Relaxed point defects in GaOF (Pnma)

Each is one defect in a periodic cell, named by the atoms that it adds and removes. Nearby atoms may have rearranged, and its site needn't be the most stable one. Unless it was free, the lattice is the bulk crystal's, which may come from another functional.

One interstitial Ga atom (F24Ga25O24, charge +2, atomic moments summing to 0.9 μB), loosely relaxed in r2SCAN:
73
Lattice="0 0 9.7458 0 9.134 4.8729 -9.1732 0 4.8729" pbc="T T T"
Ga -3.187 0.762 2.544
F -5.069 0.764 3.288
O -2.641 2.26 3.511
F -0.271 0.765 4.008
F -0.382 3.785 3.951
F -0.394 6.878 3.986
Ga -7.694 0.763 4.883
Ga -1.521 2.317 4.969
Ga -1.482 5.337 5.041
O -2.044 3.812 5.946
O -1.824 0.762 6.032
O -2.028 6.838 6.003
O -6.562 3.788 6.119
O -6.527 0.761 6.267
F -4.151 2.193 6.367
F -4.248 5.382 6.434
Ga -5.958 2.327 7.111
Ga -6.091 5.324 7.069
Ga -3.125 0.762 7.467
Ga -3.081 3.809 7.48
Ga -3.146 6.833 7.488
F -4.931 3.763 8.14
F -4.958 0.761 8.248
F -4.984 6.958 8.198
O -2.56 2.279 8.401
O -2.597 5.328 8.425
O -2.641 8.398 8.385
O -7.139 2.363 8.573
O -7.163 5.359 8.59
O -7.306 8.449 8.566
F -0.382 6.876 8.824
F -0.43 0.764 8.899
F -0.395 3.78 8.856
Ga -7.544 0.763 9.276
Ga -7.71 3.857 9.538
Ga -7.727 6.872 9.54
Ga -1.519 8.341 9.843
Ga -1.483 5.321 9.913
Ga -1.533 2.306 9.958
F -8.799 5.341 10.599
F -8.87 2.424 10.69
F -8.813 8.417 10.655
O -2.044 6.846 10.819
O -2.015 0.762 10.856
O -2.027 3.819 10.875
O -6.608 3.792 11.043
O -6.561 6.871 10.995
O -6.845 0.761 11.076
F -4.274 2.204 11.214
F -4.149 8.465 11.242
F -4.248 5.274 11.307
Ga -8.752 0.768 11.927
Ga -6.09 5.334 11.943
Ga -6.036 2.31 12.017
Ga -5.955 8.331 11.988
Ga -3.147 3.825 12.36
Ga -3.078 6.849 12.355
F -4.928 6.892 13.015
F -4.986 3.697 13.069
O -2.596 5.329 13.298
O -2.559 8.38 13.275
O -7.308 2.21 13.435
O -7.137 8.297 13.447
O -7.164 5.302 13.462
Ga -7.728 3.789 14.41
Ga -7.711 6.803 14.412
Ga -1.532 8.351 14.832
F -8.813 2.241 15.527
F -8.801 5.317 15.471
F -8.869 8.239 15.563
O -6.609 6.867 15.918
F -4.275 8.454 16.09
Ga -6.037 8.347 16.895

F in place of one O atom (F25Ga24O23, charge +1), loosely relaxed in r2SCAN:
72
Lattice="0 0 9.7458 0 9.134 4.8729 -9.1732 0 4.8729" pbc="T T T"
Ga -3.139 0.761 2.471
F -4.9 0.759 3.358
O -2.548 2.268 3.419
F -0.299 3.808 3.915
F -0.388 0.765 3.994
F -0.315 6.854 3.956
Ga -7.687 0.76 4.801
Ga -1.384 2.38 4.835
Ga -1.479 5.355 4.951
F -2.064 0.762 5.846
O -2.066 3.796 5.82
O -2.064 6.869 5.853
O -6.646 0.759 6.346
O -6.63 3.807 6.325
F -4.244 2.167 6.418
F -4.257 5.309 6.39
Ga -6.088 2.287 7.243
Ga -6.045 5.328 7.23
Ga -3.097 3.805 7.374
Ga -3.123 6.846 7.382
Ga -3.255 0.764 7.518
F -4.886 3.752 8.211
F -4.893 6.842 8.229
F -4.983 0.761 8.349
O -2.489 2.269 8.251
O -2.508 5.325 8.277
O -2.545 8.389 8.294
F -0.302 0.763 8.832
O -7.164 2.282 8.766
F -0.311 3.799 8.83
O -7.095 5.331 8.764
F -0.29 6.852 8.793
O -7.104 8.372 8.775
Ga -7.685 0.758 9.695
Ga -7.678 3.823 9.676
Ga -7.696 6.851 9.666
Ga -1.382 8.276 9.71
Ga -1.444 2.277 9.809
Ga -1.471 5.301 9.822
O -2.061 0.759 10.704
F -8.897 2.264 10.682
O -2.059 3.787 10.724
F -8.858 5.308 10.652
O -2.059 6.859 10.694
F -8.848 8.369 10.674
O -6.642 0.758 11.215
O -6.635 3.797 11.204
O -6.632 6.845 11.197
F -4.265 2.278 11.258
F -4.255 5.349 11.259
F -4.242 8.485 11.291
Ga -6.05 2.28 12.117
Ga -6.044 5.321 12.099
Ga -6.088 8.364 12.114
Ga -3.096 6.855 12.244
Ga -3.122 3.81 12.251
F -4.893 3.812 13.096
O -2.513 5.332 13.149
F -4.888 6.9 13.08
O -2.489 8.391 13.124
O -7.101 2.28 13.646
O -7.091 5.319 13.636
O -7.16 8.369 13.64
Ga -7.69 3.8 14.539
Ga -7.668 6.826 14.546
Ga -1.447 8.376 14.682
F -8.845 2.284 15.549
F -8.851 5.345 15.524
F -8.897 8.408 15.556
O -6.637 6.854 16.08
F -4.265 8.375 16.135
Ga -6.051 8.372 16.992

F in place of one Ga atom (F25Ga23O24, charge -2), loosely relaxed in r2SCAN:
72
Lattice="0 0 9.7458 0 9.134 4.8729 -9.1732 0 4.8729" pbc="T T T"
Ga -3.093 0.769 2.662
F -4.85 0.703 3.437
O -2.6 2.332 3.546
F -0.409 3.91 3.95
F -0.608 0.79 4.015
F -0.364 6.881 3.964
Ga -7.682 0.759 4.689
Ga -1.402 2.259 5.017
Ga -1.475 5.308 5.01
O -2.077 3.797 5.924
O -2.034 0.78 6.017
O -2.004 6.837 5.954
O -6.539 0.745 6.158
O -6.536 3.833 6.175
F -4.225 5.366 6.39
F -4.276 2.284 6.493
Ga -6.147 2.28 7.151
Ga -6.048 5.309 7.224
Ga -3.131 3.807 7.443
Ga -3.138 6.851 7.449
Ga -3.109 0.776 7.5
F -4.927 0.604 8.181
F -4.903 3.914 8.239
F -4.945 6.815 8.257
O -2.59 2.301 8.434
O -2.569 5.321 8.367
O -2.562 8.337 8.402
O -7.158 2.439 8.587
F -7.401 0.418 8.724
O -7.202 5.311 8.686
O -7.165 8.344 8.69
F -0.341 3.788 8.85
F -0.379 6.726 8.814
F -0.361 0.778 8.861
Ga -7.735 3.747 9.642
Ga -7.716 6.821 9.612
Ga -1.463 2.297 9.925
Ga -1.472 5.347 9.867
Ga -1.413 8.441 9.888
F -8.883 2.552 10.724
F -8.841 5.397 10.685
F -8.821 8.382 10.668
O -2.006 3.828 10.831
O -2.005 6.87 10.792
O -2.029 0.769 10.851
O -6.524 6.808 11.044
O -6.554 0.707 11.128
O -6.6 3.838 11.139
F -4.163 8.323 11.196
F -4.24 2.348 11.339
F -4.206 5.336 11.256
Ga -6.156 2.224 11.929
Ga -5.953 8.352 11.914
Ga -6.036 5.328 12.086
Ga -3.149 3.821 12.331
Ga -3.075 6.863 12.298
F -4.941 3.939 13.134
F -4.898 6.87 13.063
O -2.569 5.353 13.244
O -7.223 8.071 13.287
O -2.555 8.374 13.276
O -7.14 2.299 13.535
O -7.181 5.379 13.565
Ga -7.667 3.827 14.456
Ga -7.787 6.849 14.616
Ga -1.473 8.369 14.796
F -8.795 2.277 15.531
F -8.855 8.16 15.54
F -8.825 5.285 15.567
O -6.575 6.827 16.018
F -4.189 8.306 16.171
Ga -6.065 8.394 16.904

F in place of one Ga atom (F25Ga23O24, charge -4), loosely relaxed in r2SCAN:
72
Lattice="0 0 9.7458 0 9.134 4.8729 -9.1732 0 4.8729" pbc="T T T"
Ga -2.743 0.681 2.695
F -4.597 1.065 3.337
O -2.239 2.316 3.407
F -0.32 6.913 3.927
F -0.277 3.96 4.035
Ga -7.632 0.759 4.736
F -0.036 1.001 4.755
Ga -1.438 5.352 4.965
Ga -1.278 2.326 5.084
O -2.169 0.786 5.806
O -2.162 3.838 5.786
O -2.116 6.874 5.869
O -6.594 0.751 6.281
O -6.611 3.82 6.334
F -4.326 2.342 6.421
F -4.287 5.3 6.368
Ga -6.147 2.267 7.291
Ga -3.157 3.801 7.345
Ga -6.08 5.293 7.349
Ga -3.137 0.747 7.358
Ga -3.233 6.836 7.426
F -0.836 9.055 7.812
F -4.848 0.793 8.242
O -2.491 2.284 8.238
O -2.501 5.298 8.237
F -4.855 3.854 8.297
F -4.939 6.559 8.348
O -2.894 8.252 8.56
O -7.119 2.323 8.747
F -0.292 6.657 8.734
O -7.054 8.343 8.734
F -0.293 0.78 8.798
F -0.269 3.742 8.798
O -7.171 5.275 8.861
Ga -7.677 6.832 9.703
Ga -1.288 8.486 9.694
Ga -1.461 2.298 9.795
Ga -7.608 3.657 9.791
Ga -1.438 5.375 9.774
O -2.176 0.771 10.642
F -8.811 8.397 10.582
O -1.975 3.838 10.697
O -2.02 6.894 10.658
F -8.917 5.597 10.774
F -8.918 2.935 11.04
F -4.147 2.572 11.215
F -4.182 5.369 11.224
O -6.567 6.851 11.199
O -6.6 0.887 11.267
O -6.493 3.849 11.282
F -4.305 8.331 11.338
Ga -5.889 2.278 12.134
Ga -5.945 5.368 12.169
Ga -3.053 6.847 12.182
Ga -6.128 8.395 12.172
Ga -3.002 3.778 12.275
O -2.419 5.351 13.112
O -2.493 8.371 13.14
F -4.752 3.89 13.203
F -4.774 6.709 13.157
O -7.02 2.313 13.682
O -7.077 5.321 13.652
O -6.986 8.299 13.7
Ga -7.681 6.887 14.52
Ga -7.667 3.821 14.556
Ga -1.477 8.369 14.707
F -8.855 2.228 15.536
F -8.843 5.213 15.542
F -8.903 7.971 15.608
O -6.681 6.759 16.118
F -4.392 8.195 16.216
Ga -6.261 8.422 16.757

F in place of one Ga atom (F25Ga23O24, charge -1, atomic moments summing to 0.8 μB), loosely relaxed in r2SCAN:
72
Lattice="0 0 9.7458 0 9.134 4.8729 -9.1732 0 4.8729" pbc="T T T"
Ga -3.09 0.773 2.666
F -4.856 0.746 3.423
O -2.617 2.346 3.542
F -0.397 3.928 3.94
F -0.64 0.805 3.967
F -0.364 6.87 3.969
Ga -7.713 0.753 4.689
Ga -1.433 2.26 5.001
Ga -1.492 5.318 5
O -2.038 3.8 5.928
O -2.002 0.775 6.016
O -2.018 6.837 5.951
O -6.577 0.729 6.179
O -6.588 3.809 6.253
F -4.206 2.295 6.378
F -4.236 5.338 6.392
Ga -5.993 2.243 7.08
Ga -6.03 5.312 7.26
Ga -3.091 3.814 7.442
Ga -3.159 6.854 7.442
Ga -3.065 0.777 7.499
F -4.94 0.753 8.138
F -4.896 3.819 8.208
F -4.947 6.769 8.272
O -2.577 2.306 8.425
O -7.236 2.523 8.444
O -2.572 5.33 8.366
O -2.581 8.335 8.403
O -7.184 5.286 8.722
O -7.149 8.35 8.688
F -7.576 0.297 8.758
F -0.337 6.744 8.782
F -0.374 0.759 8.856
F -0.335 3.808 8.851
Ga -7.717 6.829 9.601
Ga -7.791 3.798 9.729
Ga -1.474 2.297 9.934
Ga -1.473 5.351 9.859
Ga -1.418 8.441 9.87
F -8.862 2.491 10.667
F -8.84 5.37 10.692
F -8.827 8.375 10.664
O -2.048 0.768 10.845
O -1.998 3.836 10.826
O -2.005 6.876 10.782
O -6.559 0.765 11.123
O -6.578 6.806 11.082
O -6.6 3.818 11.155
F -4.164 8.356 11.204
F -4.226 2.36 11.313
F -4.22 5.305 11.25
Ga -5.939 8.339 11.877
Ga -6.096 2.237 11.998
Ga -6.036 5.317 12.098
Ga -3.154 3.827 12.308
Ga -3.061 6.86 12.296
F -4.897 6.852 13.028
F -4.959 3.895 13.131
O -2.588 5.35 13.243
O -2.584 8.372 13.288
O -6.935 8.159 13.504
O -7.128 2.296 13.576
O -7.148 5.367 13.605
Ga -7.689 3.816 14.484
Ga -7.796 6.818 14.634
Ga -1.483 8.371 14.802
F -8.819 2.271 15.525
F -8.849 8.171 15.516
F -8.828 5.305 15.574
O -6.595 6.813 16.05
F -4.228 8.297 16.183
Ga -6.102 8.415 16.861

F in place of one Ga atom (F25Ga23O24, charge -3, atomic moments summing to 0.8 μB), relaxed in r2SCAN:
72
Lattice="0 0 9.7458 0 9.134 4.8729 -9.1732 0 4.8729" pbc="T T T"
Ga -2.661 0.657 2.622
F -4.728 0.927 3.194
O -2.321 2.305 3.357
F -0.274 6.896 3.911
F -0.251 3.902 3.987
F -0.082 1.058 4.553
Ga -7.628 0.784 4.836
Ga -1.445 5.354 4.897
Ga -1.329 2.322 5.027
O -2.187 3.847 5.709
O -2.159 0.769 5.756
O -2.102 6.882 5.807
F -4.32 5.317 6.349
O -6.647 0.78 6.419
F -4.339 2.338 6.412
O -6.676 3.778 6.478
Ga -3.112 0.743 7.319
Ga -3.142 3.806 7.294
Ga -6.087 2.261 7.421
Ga -6.078 5.302 7.399
Ga -3.201 6.825 7.362
F -0.855 8.948 7.72
O -2.463 2.288 8.165
O -2.465 5.301 8.174
F -4.81 0.809 8.273
F -4.818 3.869 8.294
F -4.929 6.618 8.325
O -2.93 8.264 8.498
F -0.232 6.637 8.737
F -0.257 0.791 8.795
F -0.221 3.75 8.799
O -6.975 8.4 8.822
O -7.128 5.28 8.94
O -6.956 2.333 8.993
Ga -1.326 8.472 9.647
Ga -1.446 2.297 9.719
Ga -1.416 5.365 9.725
Ga -7.654 6.857 9.733
Ga -7.691 3.726 9.898
O -2.187 0.771 10.56
O -2.013 3.822 10.616
O -2.044 6.885 10.582
F -8.795 8.379 10.567
F -8.922 5.512 10.743
F -8.972 2.861 11.043
F -4.236 2.564 11.167
F -4.223 5.35 11.215
O -6.762 0.874 11.323
O -6.615 6.87 11.287
F -4.323 8.357 11.324
O -6.584 3.883 11.397
Ga -3.045 6.84 12.124
Ga -5.904 2.322 12.162
Ga -3.035 3.778 12.19
Ga -6.108 8.401 12.234
Ga -5.954 5.389 12.253
O -2.396 5.335 13.035
F -4.741 6.722 13.148
O -2.464 8.359 13.072
F -4.745 3.872 13.201
O -6.985 2.309 13.742
O -7.009 5.347 13.794
O -6.889 8.321 13.819
Ga -7.653 3.83 14.631
Ga -7.669 6.924 14.622
Ga -1.462 8.368 14.632
F -8.87 2.229 15.553
F -8.862 5.207 15.583
F -8.946 8.058 15.567
F -4.401 8.163 16.101
O -6.746 6.797 16.252
Ga -6.119 8.416 16.89

O in place of one F atom (F23Ga24O25, charge -1), loosely relaxed in r2SCAN:
72
Lattice="0 0 9.7458 0 9.134 4.8729 -9.1732 0 4.8729" pbc="T T T"
Ga -3.127 0.763 2.547
F -4.904 0.762 3.363
O -2.547 2.295 3.44
F -0.311 3.79 3.945
F -0.307 6.799 3.91
F -0.313 0.768 3.952
Ga -7.796 0.765 4.744
Ga -1.47 5.362 4.926
Ga -1.467 2.298 4.956
O -2.062 0.762 5.845
O -2.049 3.829 5.847
O -2.055 6.901 5.798
O -6.717 0.762 6.303
O -6.603 3.842 6.326
F -4.29 2.3 6.366
F -4.25 5.342 6.362
Ga -6.086 2.28 7.187
Ga -6.032 5.344 7.259
Ga -3.094 6.866 7.339
Ga -3.104 0.762 7.394
Ga -3.12 3.817 7.377
F -4.931 0.764 8.181
F -4.9 3.838 8.23
F -4.886 6.815 8.227
O -2.571 2.296 8.287
O -2.514 5.347 8.26
O -2.545 8.365 8.311
O -7.101 2.29 8.759
F -0.306 3.858 8.784
O -7.12 5.332 8.774
F -0.313 6.869 8.817
O -7.078 8.358 8.792
O -0.36 0.761 8.99
Ga -7.688 0.765 9.657
Ga -7.7 3.81 9.67
Ga -7.716 6.854 9.694
Ga -1.391 2.196 9.776
Ga -1.471 5.297 9.804
Ga -1.471 8.36 9.829
F -8.849 2.284 10.665
O -2.054 3.755 10.67
F -8.859 5.308 10.669
O -2.051 6.83 10.722
O -2.125 0.762 10.776
F -8.817 8.164 10.768
O -6.654 0.763 11.206
O -6.649 3.808 11.206
F -4.253 5.321 11.235
O -6.602 6.818 11.197
F -4.291 8.36 11.241
F -4.302 2.309 11.275
Ga -6.073 2.289 12.119
Ga -6.034 5.314 12.131
Ga -6.087 8.379 12.061
Ga -3.095 3.792 12.209
Ga -3.122 6.843 12.252
F -4.888 3.844 13.099
O -2.515 5.31 13.13
F -4.901 6.821 13.103
O -2.571 8.362 13.162
O -7.121 5.329 13.647
O -7.103 8.372 13.632
O -7.077 2.304 13.666
Ga -7.702 6.852 14.545
Ga -7.717 3.806 14.568
Ga -1.394 8.461 14.652
F -8.86 5.354 15.542
F -8.851 8.373 15.535
F -8.818 2.492 15.642
O -6.648 6.85 16.08
F -4.301 8.35 16.148
Ga -6.073 8.37 16.992

O in place of one Ga atom (F24Ga23O25, charge +1), loosely relaxed in r2SCAN:
72
Lattice="0 0 9.7458 0 9.134 4.8729 -9.1732 0 4.8729" pbc="T T T"
Ga -3.09 0.759 2.583
F -4.936 0.75 3.335
O -2.59 2.299 3.477
F -0.496 0.761 3.904
F -0.274 3.773 3.879
F -0.336 6.812 3.966
Ga -7.776 0.745 4.74
Ga -1.379 2.243 4.911
Ga -1.52 5.34 4.952
O -2.017 3.79 5.817
O -1.964 0.761 5.898
O -2.076 6.84 5.892
O -6.631 0.756 6.243
F -4.182 2.314 6.248
O -6.718 3.757 6.384
F -4.306 5.227 6.418
Ga -5.898 2.246 7.055
Ga -3.083 3.792 7.329
Ga -6.062 5.276 7.3
Ga -2.953 0.763 7.409
Ga -3.145 6.847 7.421
F -4.829 0.749 8.055
F -4.967 3.626 8.208
O -2.538 2.311 8.316
O -2.574 5.302 8.29
F -4.945 6.764 8.266
O -2.583 8.349 8.342
O -7.137 8.35 8.743
F -0.381 0.759 8.808
O -7 1.995 8.823
O -7.132 5.249 8.829
F -0.272 6.854 8.764
F -0.337 3.842 8.858
O -7.381 0.803 9.436
Ga -7.732 6.828 9.661
Ga -7.842 3.821 9.841
Ga -1.539 5.311 9.823
Ga -1.385 8.415 9.785
Ga -1.519 2.295 9.873
F -8.878 8.399 10.641
O -2.107 0.761 10.75
F -8.841 2.455 10.708
F -8.89 5.335 10.697
O -2.007 6.864 10.697
O -2.093 3.818 10.77
O -6.431 0.773 11.13
F -4.16 8.33 11.094
O -6.624 3.854 11.229
F -4.265 2.373 11.308
F -4.324 5.464 11.318
O -6.739 6.899 11.258
Ga -5.869 8.401 11.879
Ga -6.048 2.324 12.11
Ga -6.097 5.382 12.177
Ga -3.082 6.859 12.208
Ga -3.146 3.805 12.311
F -4.952 3.891 13.144
F -5.007 7.08 13.093
O -2.576 5.352 13.173
O -2.541 8.344 13.187
O -7.139 2.279 13.617
O -7.147 5.382 13.721
O -7.032 8.847 13.692
Ga -7.727 3.786 14.546
Ga -1.516 8.365 14.74
Ga -7.889 6.756 14.774
F -8.876 2.255 15.519
F -8.908 5.299 15.611
F -8.827 8.2 15.563
O -6.615 6.805 16.097
F -4.267 8.285 16.171
Ga -6.049 8.342 16.976

O in place of one Ga atom (F24Ga23O25, charge -1), loosely relaxed in r2SCAN:
72
Lattice="0 0 9.7458 0 9.134 4.8729 -9.1732 0 4.8729" pbc="T T T"
Ga -3.05 0.749 2.546
F -4.939 0.74 3.261
O -2.555 2.294 3.433
F -0.391 3.928 3.911
F -0.318 6.895 3.94
F -0.476 0.722 4.001
Ga -7.704 0.753 4.787
Ga -1.365 2.236 4.928
Ga -1.478 5.306 4.927
O -2.104 3.781 5.795
O -2.03 6.84 5.844
O -2.067 0.772 5.894
O -6.545 3.829 6.18
O -6.637 0.736 6.317
F -4.299 2.269 6.432
F -4.246 5.374 6.409
Ga -6.132 2.306 7.199
Ga -3.102 3.802 7.342
Ga -6.054 5.245 7.299
Ga -3.12 0.781 7.393
Ga -3.083 6.84 7.382
F -4.908 0.723 8.248
F -4.857 3.889 8.229
O -2.542 2.299 8.309
O -2.482 5.311 8.257
F -4.863 6.858 8.308
O -2.544 8.353 8.317
O -7.214 2.488 8.564
F -0.326 0.764 8.819
F -0.309 3.795 8.821
O -7.099 5.363 8.837
F -0.3 6.854 8.794
O -7.111 8.365 8.777
Ga -7.733 3.769 9.66
Ga -7.724 6.859 9.727
O -7.221 0.41 9.771
Ga -1.467 2.296 9.823
Ga -1.505 5.337 9.825
Ga -1.399 8.421 9.831
O -2.056 0.762 10.719
F -8.889 2.533 10.711
O -2.07 3.809 10.739
F -8.869 5.398 10.684
O -2.123 6.864 10.666
F -8.864 8.404 10.668
O -6.393 0.579 11.03
F -4.282 2.329 11.249
O -6.645 3.839 11.203
F -4.279 8.373 11.247
F -4.317 5.376 11.256
O -6.706 6.925 11.313
Ga -6.086 2.265 11.974
Ga -6.084 5.36 12.14
Ga -3.13 6.871 12.22
Ga -6.007 8.427 12.178
Ga -3.134 3.814 12.282
F -4.928 3.852 13.105
O -2.566 5.361 13.146
F -4.912 6.893 13.126
O -2.549 8.377 13.161
O -7.124 2.238 13.53
O -7.167 5.397 13.655
O -6.908 8.36 13.956
Ga -7.665 3.796 14.457
Ga -7.826 6.819 14.745
Ga -1.474 8.361 14.675
F -8.813 2.282 15.495
F -8.902 5.291 15.569
F -8.956 8.056 15.715
F -4.213 8.277 16.142
O -6.617 6.769 16.157
Ga -5.973 8.241 17.061

O in place of one Ga atom (F24Ga23O25, charge -3), loosely relaxed in r2SCAN:
72
Lattice="0 0 9.7458 0 9.134 4.8729 -9.1732 0 4.8729" pbc="T T T"
Ga -3.087 0.729 2.537
F -4.903 0.704 3.305
O -2.569 2.288 3.415
F -0.393 3.908 3.878
F -0.345 6.881 3.878
F -0.474 0.805 4.053
Ga -7.684 0.785 4.666
Ga -1.413 2.245 4.936
Ga -1.46 5.29 4.911
O -2.168 3.794 5.777
O -2.003 6.816 5.848
O -2.091 0.762 5.902
O -6.584 0.77 6.156
O -6.584 3.798 6.272
F -4.316 2.311 6.444
F -4.249 5.37 6.38
Ga -6.19 2.236 7.229
Ga -6.052 5.259 7.268
Ga -3.167 0.764 7.39
Ga -3.14 3.801 7.352
Ga -3.069 6.84 7.396
F -4.928 0.708 8.18
O -2.562 2.287 8.3
F -4.857 3.936 8.267
O -2.514 5.302 8.274
F -4.899 6.851 8.266
O -2.484 8.354 8.323
O -7.127 2.307 8.708
O -7.18 5.285 8.741
O -7.143 8.35 8.692
F -0.331 0.79 8.786
F -0.351 3.769 8.797
F -0.366 6.72 8.849
Ga -7.728 6.817 9.615
Ga -7.7 3.683 9.656
Ga -1.473 2.302 9.812
Ga -1.462 5.354 9.826
Ga -1.344 8.422 9.831
F -8.857 8.383 10.596
O -6.127 0.28 10.66
O -2.065 0.764 10.714
O -2.107 3.812 10.708
F -8.884 5.44 10.658
O -2.097 6.874 10.698
F -8.997 2.695 10.753
O -6.553 6.849 11.045
O -6.633 3.913 11.19
F -4.318 2.324 11.277
F -4.27 5.328 11.258
F -4.286 8.333 11.258
O -7.157 1.057 11.413
Ga -6.154 8.397 12.038
Ga -6.107 2.383 12.084
Ga -6.104 5.412 12.121
Ga -3.148 6.865 12.217
Ga -3.145 3.813 12.261
F -4.91 3.841 13.134
O -2.552 5.352 13.138
F -4.905 6.805 13.113
O -2.562 8.373 13.177
O -7.351 8.308 13.319
O -7.119 2.382 13.665
O -7.159 5.392 13.65
Ga -7.61 7.056 14.525
Ga -7.733 3.89 14.569
Ga -1.482 8.353 14.687
F -8.888 2.27 15.541
F -8.916 5.144 15.606
F -8.887 8.094 15.623
O -6.629 6.745 16.078
F -4.071 8.227 16.15
Ga -6.026 8.287 16.953

O in place of one Ga atom (F24Ga23O25, charge -2, atomic moments summing to 0.9 μB), loosely relaxed in r2SCAN:
72
Lattice="0 0 9.7458 0 9.134 4.8729 -9.1732 0 4.8729" pbc="T T T"
Ga -3.069 0.737 2.521
F -4.949 0.702 3.221
O -2.577 2.292 3.396
F -0.379 3.892 3.875
F -0.329 6.896 3.892
F -0.477 0.783 4.019
Ga -7.694 0.759 4.731
Ga -1.403 2.25 4.911
Ga -1.467 5.299 4.899
O -2.161 3.795 5.752
O -2.029 6.831 5.822
O -2.1 0.772 5.869
O -6.622 0.755 6.242
O -6.616 3.799 6.284
F -4.326 2.31 6.431
F -4.264 5.372 6.375
Ga -6.177 2.257 7.255
Ga -3.134 3.802 7.322
Ga -6.055 5.251 7.288
Ga -3.148 0.772 7.371
Ga -3.081 6.839 7.368
F -4.897 0.72 8.196
O -2.5 5.306 8.238
O -2.548 2.296 8.276
F -4.854 3.929 8.25
F -4.89 6.857 8.273
O -2.518 8.354 8.297
O -7.129 8.354 8.712
F -0.324 0.779 8.794
O -7.091 2.316 8.751
F -0.334 3.776 8.796
O -7.149 5.302 8.788
F -0.339 6.781 8.785
Ga -7.708 3.695 9.67
Ga -7.73 6.826 9.654
Ga -1.479 2.301 9.796
Ga -1.478 5.354 9.793
Ga -1.372 8.432 9.81
O -6.183 0.27 10.552
F -8.866 8.396 10.626
O -2.077 0.763 10.69
F -8.98 2.645 10.744
O -2.094 3.816 10.693
F -8.899 5.426 10.659
O -2.112 6.874 10.653
F -4.331 2.313 11.242
O -6.653 3.916 11.219
F -4.292 5.326 11.247
O -6.653 6.899 11.172
F -4.302 8.334 11.259
O -7.073 1.014 11.353
Ga -6.074 2.418 12.11
Ga -6.096 5.418 12.136
Ga -6.112 8.416 12.132
Ga -3.13 3.822 12.245
Ga -3.137 6.869 12.195
F -4.905 3.818 13.129
O -2.537 5.358 13.112
F -4.89 6.792 13.11
O -2.549 8.375 13.145
O -7.127 8.346 13.618
O -7.117 2.324 13.65
O -7.16 5.37 13.659
Ga -7.731 3.848 14.556
Ga -7.717 6.938 14.587
Ga -1.479 8.357 14.661
F -8.881 2.279 15.528
F -8.908 5.234 15.557
F -8.919 8.094 15.628
O -6.646 6.743 16.108
F -4.157 8.242 16.13
Ga -6.016 8.247 16.97

Ga in place of one F atom (F23Ga25O24, charge +2), loosely relaxed in r2SCAN:
72
Lattice="0 0 9.7458 0 9.134 4.8729 -9.1732 0 4.8729" pbc="T T T"
Ga -3.155 0.767 2.515
F -4.947 0.761 3.342
O -2.58 2.266 3.463
F -0.345 0.755 4.007
F -0.322 3.71 4.028
F -0.334 6.831 4.006
Ga -7.569 0.761 4.821
Ga -1.504 2.29 4.955
Ga -1.459 5.309 5.017
O -2.048 3.786 5.915
O -1.91 0.763 6.04
O -2.043 6.811 5.964
O -6.654 3.787 6.288
O -6.582 0.761 6.357
F -4.225 2.215 6.423
F -4.258 5.311 6.436
Ga -6.039 2.308 7.245
Ga -6.071 5.329 7.169
Ga -3.098 3.815 7.445
Ga -0.217 0.742 7.479
Ga -3.23 0.766 7.45
Ga -3.138 6.833 7.471
F -4.91 3.742 8.225
F -4.934 6.878 8.221
F -4.945 0.761 8.333
O -2.486 2.265 8.328
O -2.583 8.398 8.335
O -2.539 5.326 8.382
O -7.159 2.304 8.736
O -7.112 5.343 8.705
O -7.127 8.38 8.709
F -0.337 3.828 8.879
F -0.317 6.958 8.908
Ga -7.656 0.765 9.596
Ga -7.671 3.846 9.626
Ga -7.691 6.855 9.618
Ga -1.506 8.372 9.824
Ga -1.563 2.343 9.93
Ga -1.458 5.353 9.896
F -8.892 8.546 10.514
O -2.061 0.765 10.741
F -8.819 5.295 10.657
F -8.887 2.166 10.809
O -2.044 3.849 10.837
O -2.047 6.877 10.789
O -6.686 0.761 11.189
F -4.248 2.263 11.245
O -6.632 3.793 11.152
O -6.655 6.872 11.162
F -4.261 5.358 11.306
F -4.223 8.446 11.297
Ga -6.072 5.326 12.037
Ga -6.027 2.286 12.064
Ga -6.039 8.35 12.121
Ga -3.137 3.83 12.342
Ga -3.1 6.852 12.317
F -4.931 3.783 13.09
F -4.908 6.924 13.102
O -2.541 5.339 13.25
O -2.476 8.401 13.198
O -7.12 2.277 13.587
O -7.113 5.311 13.574
O -7.158 8.356 13.615
Ga -7.692 3.8 14.491
Ga -7.663 6.807 14.497
Ga -1.562 8.318 14.808
F -8.892 2.11 15.382
F -8.816 5.362 15.529
F -8.892 8.498 15.708
O -6.633 6.862 16.027
F -4.247 8.39 16.117
Ga -6.025 8.37 16.936
